Relaxed structures from a DFT study of a neutral As atom on Si's site in clean Si(001)-2×1, with its top two layers of Ge

They can include metastable forms and reference structures, such as a clean host or a free molecule. Learned potentials proposed many of the starting structures, and made any amorphous part.

A slab (AsGe32H32Si191, net moment 1 μB), relaxed in r2SCAN+rVV10 with the first 64 atoms held:
256
Lattice="15.3748 0 0 0 15.3748 0 0 0 32.5" pbc="T T F"
H 1.133 1.922 6
H 2.711 1.922 6
H 4.977 1.922 6
H 6.554 1.922 6
H 8.82 1.922 6
H 10.398 1.922 6
H 12.664 1.922 6
H 14.242 1.922 6
H 1.133 5.766 6
H 2.711 5.766 6
H 4.977 5.766 6
H 6.554 5.766 6
H 8.82 5.766 6
H 10.398 5.766 6
H 12.664 5.766 6
H 14.242 5.766 6
H 1.133 9.609 6
H 2.711 9.609 6
H 4.977 9.609 6
H 6.554 9.609 6
H 8.82 9.609 6
H 10.398 9.609 6
H 12.664 9.609 6
H 14.242 9.609 6
H 1.133 13.453 6
H 2.711 13.453 6
H 4.977 13.453 6
H 6.554 13.453 6
H 8.82 13.453 6
H 10.398 13.453 6
H 12.664 13.453 6
H 14.242 13.453 6
Si 0 1.922 6.968
Si 3.844 1.922 6.968
Si 7.687 1.922 6.968
Si 11.531 1.922 6.968
Si 0 5.766 6.968
Si 3.844 5.766 6.968
Si 7.687 5.766 6.968
Si 11.531 5.766 6.968
Si 0 9.609 6.968
Si 3.844 9.609 6.968
Si 7.687 9.609 6.968
Si 11.531 9.609 6.968
Si 0 13.453 6.968
Si 3.844 13.453 6.968
Si 7.687 13.453 6.968
Si 11.531 13.453 6.968
Si 0 0 8.327
Si 3.844 0 8.327
Si 7.687 0 8.327
Si 11.531 0 8.327
Si 0 3.844 8.327
Si 3.844 3.844 8.327
Si 7.687 3.844 8.327
Si 11.531 3.844 8.327
Si 0 7.687 8.327
Si 3.844 7.687 8.327
Si 7.687 7.687 8.327
Si 11.531 7.687 8.327
Si 0 11.531 8.327
Si 3.844 11.531 8.327
Si 7.687 11.531 8.327
Si 11.531 11.531 8.327
Si 1.922 0 9.681
Si 5.765 0 9.687
Si 9.609 0 9.682
Si 13.453 0 9.687
Si 1.922 3.843 9.681
Si 5.766 3.843 9.687
Si 9.609 3.843 9.682
Si 13.453 3.844 9.687
Si 1.922 7.687 9.682
Si 5.765 7.688 9.687
Si 9.609 7.688 9.682
Si 13.453 7.688 9.687
Si 1.922 11.531 9.681
Si 5.766 11.531 9.687
Si 9.609 11.531 9.682
Si 13.453 11.532 9.687
Si 1.922 1.922 11.038
Si 5.765 1.922 11.047
Si 9.609 1.922 11.038
Si 13.453 1.922 11.047
Si 1.922 5.765 11.037
Si 5.765 5.765 11.047
Si 9.609 5.765 11.038
Si 13.453 5.765 11.047
Si 1.922 9.609 11.037
Si 5.766 9.609 11.047
Si 9.609 9.61 11.039
Si 13.453 9.61 11.047
Si 1.922 13.453 11.037
Si 5.766 13.453 11.047
Si 9.609 13.453 11.038
Si 13.453 13.453 11.048
Si 0.005 1.921 12.401
Si 3.838 1.922 12.402
Si 7.692 1.921 12.402
Si 11.526 1.922 12.402
Si 0.005 5.765 12.4
Si 3.838 5.765 12.401
Si 7.692 5.765 12.401
Si 11.526 5.766 12.401
Si 0.006 9.609 12.401
Si 3.838 9.611 12.401
Si 7.693 9.61 12.402
Si 11.526 9.611 12.402
Si 0.007 13.453 12.401
Si 3.838 13.453 12.401
Si 7.693 13.453 12.402
Si 11.525 13.453 12.402
Si 0.011 0 13.761
Si 3.837 0 13.761
Si 7.698 -0.001 13.762
Si 11.524 0 13.761
Si 0.004 3.843 13.759
Si 3.832 3.844 13.761
Si 7.693 3.843 13.759
Si 11.52 3.844 13.76
Si 0.01 7.687 13.759
Si 3.836 7.688 13.758
Si 7.699 7.687 13.76
Si 11.526 7.688 13.759
Si 0.008 11.531 13.759
Si 3.834 11.532 13.761
Si 7.694 11.532 13.761
Si 11.521 11.532 13.762
Si 1.925 0 15.139
Si 9.612 0 15.139
Si 1.917 3.843 15.136
Si 5.762 3.842 15.101
Si 9.605 3.843 15.136
Si 13.45 3.843 15.102
Si 1.924 7.688 15.135
Si 5.767 7.688 15.098
Si 9.613 7.688 15.136
Si 13.456 7.687 15.101
Si 1.92 11.532 15.138
Si 5.764 11.534 15.103
Si 9.606 11.532 15.139
Si 13.453 11.533 15.1
Si 5.767 15.373 15.102
Si 13.456 15.372 15.102
Si 5.766 5.767 16.449
Si 13.456 9.611 16.449
Si 1.918 1.923 16.506
Si 5.766 1.92 16.453
Si 9.608 1.923 16.506
Si 13.448 1.919 16.451
Si 1.915 5.766 16.501
Si 9.613 5.765 16.501
Si 13.451 5.765 16.453
Si 1.921 9.609 16.503
Si 5.769 9.609 16.451
Si 9.613 9.609 16.504
Si 1.92 13.453 16.505
Si 5.767 13.455 16.459
Si 9.612 13.454 16.506
Si 13.455 13.451 16.456
Si 3.87 1.919 17.837
Si 7.658 1.916 17.841
Si 11.556 1.92 17.839
Si 15.342 1.916 17.836
Si 3.867 5.762 17.828
Si 7.662 5.768 17.831
Si 11.557 5.76 17.84
Si 15.345 5.768 17.84
Si 3.873 9.615 17.834
Si 7.662 9.611 17.837
Si 11.563 9.613 17.835
Si 15.349 9.61 17.837
Si 3.867 13.454 17.84
Si 7.665 13.462 17.841
Si 11.56 13.451 17.84
Si 15.35 13.455 17.843
Si 3.868 0.002 19.201
Si 7.645 0.003 19.213
Si 15.315 0 19.207
Si 3.88 3.846 19.196
Si 7.676 3.849 19.188
Si 11.581 3.839 19.202
Si 15.33 3.84 19.188
Si 3.861 7.683 19.184
Si 7.664 7.684 19.198
Si 11.564 7.69 19.186
Si 15.316 7.692 19.2
Si 3.894 11.532 19.2
Si 7.669 11.534 19.19
Si 11.586 11.53 19.201
Si 15.346 11.529 19.199
Si 11.552 15.372 19.197
Si 1.904 0.002 20.48
Si 9.604 0.01 20.499
Si 1.915 3.829 20.465
Si 9.624 3.829 20.483
Si 1.907 7.697 20.472
Si 9.618 7.684 20.486
Si 1.934 11.53 20.48
Si 9.625 11.532 20.477
Si 5.747 0.01 20.635
Si 13.424 0.003 20.64
Si 5.784 3.8 20.608
Si 13.466 3.841 20.644
Si 5.752 7.726 20.601
Si 13.428 7.685 20.638
Si 5.789 11.537 20.623
Si 13.472 11.531 20.643
Si 1.908 1.923 21.82
Si 9.587 1.926 21.838
Si 1.896 5.759 21.77
Si 9.611 5.755 21.795
Si 1.92 9.609 21.821
Si 9.618 9.611 21.81
Si 9.61 13.45 21.814
Si 1.917 13.453 21.811
Si 5.789 1.916 22.048
Si 13.418 1.92 22.029
As 5.794 5.767 22.03
Si 13.423 5.766 22.021
Si 5.779 9.623 22.021
Si 13.439 9.606 22.022
Si 5.771 13.456 22.011
Si 13.434 13.455 22.021
Ge 3.785 2.065 23.344
Ge 0.053 5.879 23.337
Ge 7.757 9.477 23.349
Ge 3.788 13.335 23.345
Ge 0.047 13.58 23.35
Ge 0.033 1.772 23.359
Ge 7.768 1.852 23.377
Ge 11.447 2.101 23.384
Ge 3.707 5.633 23.359
Ge 11.446 5.607 23.374
Ge 7.862 5.811 23.411
Ge 0.049 9.468 23.36
Ge 3.8 9.777 23.356
Ge 11.465 9.751 23.376
Ge 11.46 13.34 23.37
Ge 7.743 13.594 23.355
Ge 2.865 0.012 24.191
Ge 10.523 0.028 24.186
Ge 0.968 3.824 24.195
Ge 2.87 7.733 24.19
Ge 10.522 7.684 24.174
Ge 0.972 11.528 24.19
Ge 8.657 11.539 24.193
Ge 8.438 3.805 24.659
Ge 8.165 0.017 25.023
Ge 0.509 7.668 25.035
Ge 8.154 7.689 25.031
Ge 3.339 11.557 25.044
Ge 0.502 15.363 25.042
Ge 3.353 3.829 25.057
Ge 10.989 3.855 25.102
Ge 11.019 11.545 25.055

A slab (AsGe32H32Si191, net moment 1 μB), relaxed in r2SCAN+rVV10 with the first 64 atoms held:
256
Lattice="15.3748 0 0 0 15.3748 0 0 0 32.5" pbc="T T F"
H 1.133 1.922 6
H 2.711 1.922 6
H 4.977 1.922 6
H 6.554 1.922 6
H 8.82 1.922 6
H 10.398 1.922 6
H 12.664 1.922 6
H 14.242 1.922 6
H 1.133 5.766 6
H 2.711 5.766 6
H 4.977 5.766 6
H 6.554 5.766 6
H 8.82 5.766 6
H 10.398 5.766 6
H 12.664 5.766 6
H 14.242 5.766 6
H 1.133 9.609 6
H 2.711 9.609 6
H 4.977 9.609 6
H 6.554 9.609 6
H 8.82 9.609 6
H 10.398 9.609 6
H 12.664 9.609 6
H 14.242 9.609 6
H 1.133 13.453 6
H 2.711 13.453 6
H 4.977 13.453 6
H 6.554 13.453 6
H 8.82 13.453 6
H 10.398 13.453 6
H 12.664 13.453 6
H 14.242 13.453 6
Si 0 1.922 6.968
Si 3.844 1.922 6.968
Si 7.687 1.922 6.968
Si 11.531 1.922 6.968
Si 0 5.766 6.968
Si 3.844 5.766 6.968
Si 7.687 5.766 6.968
Si 11.531 5.766 6.968
Si 0 9.609 6.968
Si 3.844 9.609 6.968
Si 7.687 9.609 6.968
Si 11.531 9.609 6.968
Si 0 13.453 6.968
Si 3.844 13.453 6.968
Si 7.687 13.453 6.968
Si 11.531 13.453 6.968
Si 0 0 8.327
Si 3.844 0 8.327
Si 7.687 0 8.327
Si 11.531 0 8.327
Si 0 3.844 8.327
Si 3.844 3.844 8.327
Si 7.687 3.844 8.327
Si 11.531 3.844 8.327
Si 0 7.687 8.327
Si 3.844 7.687 8.327
Si 7.687 7.687 8.327
Si 11.531 7.687 8.327
Si 0 11.531 8.327
Si 3.844 11.531 8.327
Si 7.687 11.531 8.327
Si 11.531 11.531 8.327
Si 1.922 0 9.681
Si 5.765 0 9.687
Si 9.609 0 9.682
Si 13.453 0 9.688
Si 1.922 3.843 9.681
Si 5.766 3.843 9.686
Si 9.609 3.843 9.682
Si 13.453 3.844 9.687
Si 1.922 7.687 9.681
Si 5.765 7.687 9.686
Si 9.609 7.687 9.682
Si 13.453 7.687 9.687
Si 1.922 11.531 9.682
Si 5.766 11.531 9.687
Si 9.609 11.531 9.682
Si 13.453 11.531 9.687
Si 1.922 1.922 11.038
Si 5.766 1.922 11.047
Si 9.61 1.922 11.038
Si 13.453 1.923 11.048
Si 1.921 5.765 11.037
Si 5.765 5.765 11.046
Si 9.61 5.765 11.038
Si 13.453 5.765 11.047
Si 1.921 9.609 11.037
Si 5.766 9.609 11.047
Si 9.61 9.609 11.038
Si 13.453 9.609 11.048
Si 1.922 13.453 11.038
Si 5.766 13.453 11.047
Si 9.61 13.453 11.038
Si 13.453 13.452 11.048
Si 0.006 1.922 12.402
Si 3.838 1.922 12.401
Si 7.693 1.921 12.401
Si 11.525 1.923 12.403
Si 0.005 5.764 12.401
Si 3.838 5.764 12.4
Si 7.693 5.764 12.4
Si 11.526 5.765 12.402
Si 0.006 9.609 12.401
Si 3.838 9.61 12.4
Si 7.693 9.61 12.4
Si 11.526 9.61 12.402
Si 0.006 13.453 12.402
Si 3.838 13.454 12.401
Si 7.693 13.454 12.401
Si 11.525 13.453 12.403
Si 0.01 0.001 13.761
Si 3.837 0.001 13.761
Si 7.699 0 13.762
Si 11.525 0.001 13.761
Si 0.006 3.844 13.762
Si 3.832 3.843 13.761
Si 7.694 3.842 13.76
Si 11.52 3.845 13.763
Si 0.009 7.686 13.76
Si 3.836 7.687 13.757
Si 7.7 7.686 13.758
Si 11.526 7.687 13.76
Si 0.007 11.53 13.76
Si 3.832 11.532 13.759
Si 7.694 11.532 13.759
Si 11.521 11.531 13.762
Si 1.924 0.002 15.137
Si 5.767 0.002 15.101
Si 9.613 0.001 15.138
Si 13.455 0.001 15.103
Si 1.919 3.842 15.139
Si 5.763 3.837 15.1
Si 9.605 3.842 15.139
Si 13.451 3.842 15.104
Si 1.925 7.686 15.136
Si 5.768 7.686 15.095
Si 9.612 7.686 15.136
Si 13.456 7.686 15.103
Si 1.92 11.533 15.138
Si 5.763 11.538 15.099
Si 9.604 11.533 15.138
Si 13.453 11.532 15.101
Si 5.767 5.764 16.445
Si 5.767 9.609 16.442
Si 1.918 1.922 16.507
Si 5.766 1.92 16.458
Si 9.61 1.921 16.508
Si 13.45 1.922 16.457
Si 1.917 5.767 16.505
Si 9.614 5.766 16.505
Si 13.453 5.763 16.455
Si 1.916 9.607 16.502
Si 9.615 9.607 16.502
Si 13.454 9.61 16.451
Si 1.918 13.455 16.504
Si 5.765 13.457 16.455
Si 9.61 13.455 16.505
Si 13.452 13.453 16.453
Si 3.868 1.921 17.839
Si 7.662 1.917 17.842
Si 11.555 1.923 17.844
Si 15.345 1.919 17.842
Si 3.876 5.743 17.832
Si 7.657 5.746 17.834
Si 11.559 5.757 17.842
Si 15.347 5.764 17.843
Si 3.875 9.629 17.828
Si 7.657 9.623 17.83
Si 11.561 9.614 17.838
Si 15.347 9.609 17.84
Si 3.867 13.46 17.836
Si 7.662 13.466 17.837
Si 11.558 13.452 17.838
Si 15.346 13.458 17.84
Si 3.866 0.003 19.202
Si 7.642 0.002 19.214
Si 15.314 0 19.208
Si 3.894 3.835 19.211
Si 7.674 3.835 19.204
Si 11.58 3.84 19.211
Si 15.341 3.841 19.2
Si 3.827 7.687 19.153
Si 7.701 7.686 19.166
Si 11.562 7.688 19.183
Si 15.32 7.687 19.2
Si 3.886 11.54 19.199
Si 7.669 11.541 19.189
Si 11.582 11.533 19.201
Si 15.339 11.533 19.193
Si 11.551 15.371 19.196
Si 1.903 0.003 20.482
Si 9.603 0.01 20.495
Si 1.928 3.837 20.479
Si 9.625 3.838 20.497
Si 1.905 7.686 20.491
Si 9.625 7.672 20.502
Si 1.924 11.536 20.474
Si 9.621 11.535 20.476
Si 5.744 0.009 20.638
Si 13.422 0.002 20.64
Si 5.791 3.831 20.633
Si 13.47 3.842 20.646
As 5.754 7.679 20.632
Si 13.429 7.684 20.639
Si 5.786 11.545 20.614
Si 13.469 11.533 20.641
Si 1.912 1.921 21.824
Si 9.585 1.923 21.837
Si 1.919 5.758 21.811
Si 9.597 5.754 21.833
Si 1.918 9.617 21.807
Si 9.618 9.613 21.802
Si 1.911 13.453 21.813
Si 9.604 13.451 21.815
Si 5.791 1.919 22.043
Si 13.419 1.918 22.028
Si 13.428 5.767 22.024
Si 13.44 9.608 22.017
Si 5.781 9.663 22.047
Si 5.765 13.457 22.016
Si 13.431 13.454 22.022
Si 5.806 5.709 22.078
Ge 0.05 5.889 23.344
Ge 0.053 9.475 23.35
Ge 3.777 9.74 23.35
Ge 3.781 13.328 23.346
Ge 0.034 1.782 23.357
Ge 7.767 1.861 23.379
Ge 3.792 2.061 23.352
Ge 11.447 2.091 23.38
Ge 3.783 5.632 23.351
Ge 11.459 5.597 23.382
Ge 7.793 5.839 23.385
Ge 7.771 9.461 23.352
Ge 11.463 9.732 23.365
Ge 11.453 13.332 23.371
Ge 0.042 13.588 23.356
Ge 7.736 13.607 23.359
Ge 2.864 0.01 24.192
Ge 10.523 0.023 24.189
Ge 0.965 3.833 24.195
Ge 2.87 7.684 24.199
Ge 10.537 7.667 24.186
Ge 0.972 11.534 24.188
Ge 8.648 11.545 24.18
Ge 8.448 3.841 24.617
Ge 8.165 0.028 25.029
Ge 3.34 3.842 25.044
Ge 0.504 7.68 25.034
Ge 8.175 7.672 25.037
Ge 3.344 11.539 25.036
Ge 11.008 11.528 25.045
Ge 0.5 15.373 25.043
Ge 10.985 3.846 25.093

A slab (AsGe32H32Si191, net moment 1 μB), relaxed in r2SCAN+rVV10 with the first 64 atoms held:
256
Lattice="15.3748 0 0 0 15.3748 0 0 0 32.5" pbc="T T F"
H 1.133 1.922 6
H 2.711 1.922 6
H 4.977 1.922 6
H 6.554 1.922 6
H 8.82 1.922 6
H 10.398 1.922 6
H 12.664 1.922 6
H 14.242 1.922 6
H 1.133 5.766 6
H 2.711 5.766 6
H 4.977 5.766 6
H 6.554 5.766 6
H 8.82 5.766 6
H 10.398 5.766 6
H 12.664 5.766 6
H 14.242 5.766 6
H 1.133 9.609 6
H 2.711 9.609 6
H 4.977 9.609 6
H 6.554 9.609 6
H 8.82 9.609 6
H 10.398 9.609 6
H 12.664 9.609 6
H 14.242 9.609 6
H 1.133 13.453 6
H 2.711 13.453 6
H 4.977 13.453 6
H 6.554 13.453 6
H 8.82 13.453 6
H 10.398 13.453 6
H 12.664 13.453 6
H 14.242 13.453 6
Si 0 1.922 6.968
Si 3.844 1.922 6.968
Si 7.687 1.922 6.968
Si 11.531 1.922 6.968
Si 0 5.766 6.968
Si 3.844 5.766 6.968
Si 7.687 5.766 6.968
Si 11.531 5.766 6.968
Si 0 9.609 6.968
Si 3.844 9.609 6.968
Si 7.687 9.609 6.968
Si 11.531 9.609 6.968
Si 0 13.453 6.968
Si 3.844 13.453 6.968
Si 7.687 13.453 6.968
Si 11.531 13.453 6.968
Si 0 0 8.327
Si 3.844 0 8.327
Si 7.687 0 8.327
Si 11.531 0 8.327
Si 0 3.844 8.327
Si 3.844 3.844 8.327
Si 7.687 3.844 8.327
Si 11.531 3.844 8.327
Si 0 7.687 8.327
Si 3.844 7.687 8.327
Si 7.687 7.687 8.327
Si 11.531 7.687 8.327
Si 0 11.531 8.327
Si 3.844 11.531 8.327
Si 7.687 11.531 8.327
Si 11.531 11.531 8.327
Si 1.922 0.001 9.682
Si 5.765 -0.001 9.686
Si 9.609 -0.001 9.682
Si 13.452 0 9.687
Si 1.922 3.843 9.682
Si 5.766 3.843 9.686
Si 9.609 3.843 9.681
Si 13.453 3.843 9.687
Si 1.922 7.687 9.682
Si 5.765 7.688 9.686
Si 9.609 7.688 9.681
Si 13.453 7.688 9.687
Si 1.922 11.531 9.683
Si 5.766 11.532 9.687
Si 9.609 11.532 9.682
Si 13.453 11.531 9.688
Si 1.922 1.923 11.039
Si 5.764 1.922 11.047
Si 9.61 1.922 11.038
Si 13.453 1.923 11.049
Si 1.921 5.765 11.038
Si 5.764 5.765 11.045
Si 9.611 5.765 11.036
Si 13.454 5.765 11.047
Si 1.922 9.608 11.039
Si 5.764 9.609 11.047
Si 9.61 9.609 11.038
Si 13.453 9.608 11.049
Si 1.922 13.453 11.038
Si 5.765 13.453 11.048
Si 9.61 13.453 11.039
Si 13.454 13.453 11.047
Si 0.005 1.921 12.402
Si 3.839 1.922 12.404
Si 7.692 1.917 12.399
Si 11.524 1.921 12.403
Si 0.005 5.765 12.402
Si 3.838 5.765 12.401
Si 7.692 5.765 12.396
Si 11.526 5.766 12.4
Si 0.006 9.609 12.402
Si 3.84 9.61 12.404
Si 7.692 9.614 12.399
Si 11.524 9.611 12.404
Si 0.006 13.454 12.401
Si 3.838 13.453 12.402
Si 7.692 13.453 12.401
Si 11.526 13.453 12.401
Si 0.011 0 13.761
Si 3.835 0 13.762
Si 11.527 0 13.762
Si 0.006 3.843 13.76
Si 3.828 3.847 13.763
Si 7.693 3.843 13.752
Si 11.525 3.847 13.762
Si 0.011 7.686 13.76
Si 3.833 7.685 13.762
Si 7.698 7.687 13.752
Si 11.53 7.685 13.761
Si 0.008 11.532 13.759
Si 3.832 11.532 13.762
Si 7.693 11.532 13.761
Si 11.523 11.533 13.762
Si 7.698 15.373 13.762
Si 1.923 0 15.14
Si 13.457 -0.001 15.104
Si 1.916 3.841 15.142
Si 5.768 3.827 15.099
Si 9.6 3.825 15.132
Si 13.452 3.84 15.106
Si 1.922 7.689 15.141
Si 5.773 7.704 15.098
Si 9.607 7.705 15.132
Si 13.458 7.689 15.106
Si 1.918 11.533 15.138
Si 5.763 11.536 15.102
Si 9.606 11.536 15.136
Si 13.454 11.533 15.101
Si 5.766 15.372 15.101
Si 9.613 15.371 15.136
Si 5.714 5.766 16.426
Si 1.917 1.92 16.508
Si 5.757 1.913 16.461
Si 9.616 1.914 16.51
Si 13.453 1.92 16.458
Si 1.917 5.765 16.502
Si 9.659 5.764 16.471
Si 13.453 5.764 16.452
Si 1.919 9.612 16.505
Si 5.759 9.616 16.459
Si 9.618 9.618 16.508
Si 13.458 9.613 16.453
Si 1.92 13.453 16.506
Si 5.763 13.455 16.459
Si 9.61 13.453 16.508
Si 13.455 13.452 16.455
Si 3.863 1.92 17.845
Si 7.661 1.908 17.83
Si 11.561 1.919 17.845
Si 15.347 1.919 17.846
As 7.66 5.766 17.845
Si 15.346 5.766 17.848
Si 3.864 9.614 17.842
Si 7.664 9.616 17.829
Si 11.565 9.616 17.839
Si 15.349 9.609 17.843
Si 11.56 13.45 17.838
Si 3.866 13.454 17.841
Si 7.661 13.46 17.839
Si 15.348 13.455 17.841
Si 3.855 5.762 17.861
Si 11.569 5.761 17.862
Si 3.87 -0.001 19.203
Si 7.642 -0.001 19.219
Si 3.893 3.835 19.213
Si 7.669 3.79 19.245
Si 11.586 3.835 19.213
Si 15.344 3.842 19.202
Si 3.868 7.694 19.201
Si 11.564 7.698 19.194
Si 15.321 7.689 19.206
Si 3.892 11.534 19.204
Si 7.662 11.536 19.198
Si 11.583 11.534 19.205
Si 15.344 11.532 19.197
Si 11.555 15.368 19.196
Si 15.319 15.372 19.207
Si 7.65 7.738 19.254
Si 1.907 0.001 20.482
Si 9.607 0.01 20.493
Si 1.928 3.843 20.486
Si 9.636 3.853 20.504
Si 1.907 7.685 20.484
Si 9.628 7.666 20.504
Si 1.929 11.532 20.478
Si 9.62 11.533 20.477
Si 5.744 0.008 20.645
Si 13.426 0.001 20.638
Si 13.432 7.684 20.641
Si 5.784 11.534 20.632
Si 13.471 11.532 20.643
Si 13.474 3.843 20.651
Si 5.773 3.851 20.659
Si 5.732 7.673 20.654
Si 1.913 1.921 21.82
Si 9.577 1.925 21.83
Si 1.918 5.765 21.819
Si 1.917 9.61 21.812
Si 9.602 9.613 21.808
Si 1.917 13.452 21.813
Si 9.608 13.453 21.814
Si 9.587 5.76 21.851
Si 5.793 1.919 22.04
Si 13.421 1.915 22.026
Si 13.424 5.769 22.028
Si 5.774 9.615 22.012
Si 13.438 9.608 22.02
Si 5.77 13.453 22.014
Si 13.437 13.455 22.022
Si 5.794 5.765 22.052
Ge 3.79 2.065 23.349
Ge 0.044 5.896 23.349
Ge 3.788 9.74 23.346
Ge 3.787 13.321 23.349
Ge 0.038 1.786 23.352
Ge 7.768 1.868 23.38
Ge 11.443 2.091 23.368
Ge 3.789 5.625 23.355
Ge 11.457 5.593 23.387
Ge 7.77 5.822 23.391
Ge 0.049 9.471 23.353
Ge 7.745 9.468 23.356
Ge 11.457 9.725 23.36
Ge 11.46 13.329 23.37
Ge 0.049 13.588 23.353
Ge 7.743 13.596 23.357
Ge 2.871 0.007 24.184
Ge 10.518 0.018 24.18
Ge 0.961 3.84 24.196
Ge 2.869 7.683 24.187
Ge 10.522 7.663 24.187
Ge 0.972 11.53 24.186
Ge 8.657 11.534 24.182
Ge 8.466 3.841 24.622
Ge 0.508 0.001 25.038
Ge 8.164 0.025 25.02
Ge 3.329 3.842 25.046
Ge 0.505 7.682 25.038
Ge 8.166 7.669 25.026
Ge 3.339 11.531 25.034
Ge 11.017 11.524 25.04
Ge 11.002 3.835 25.098
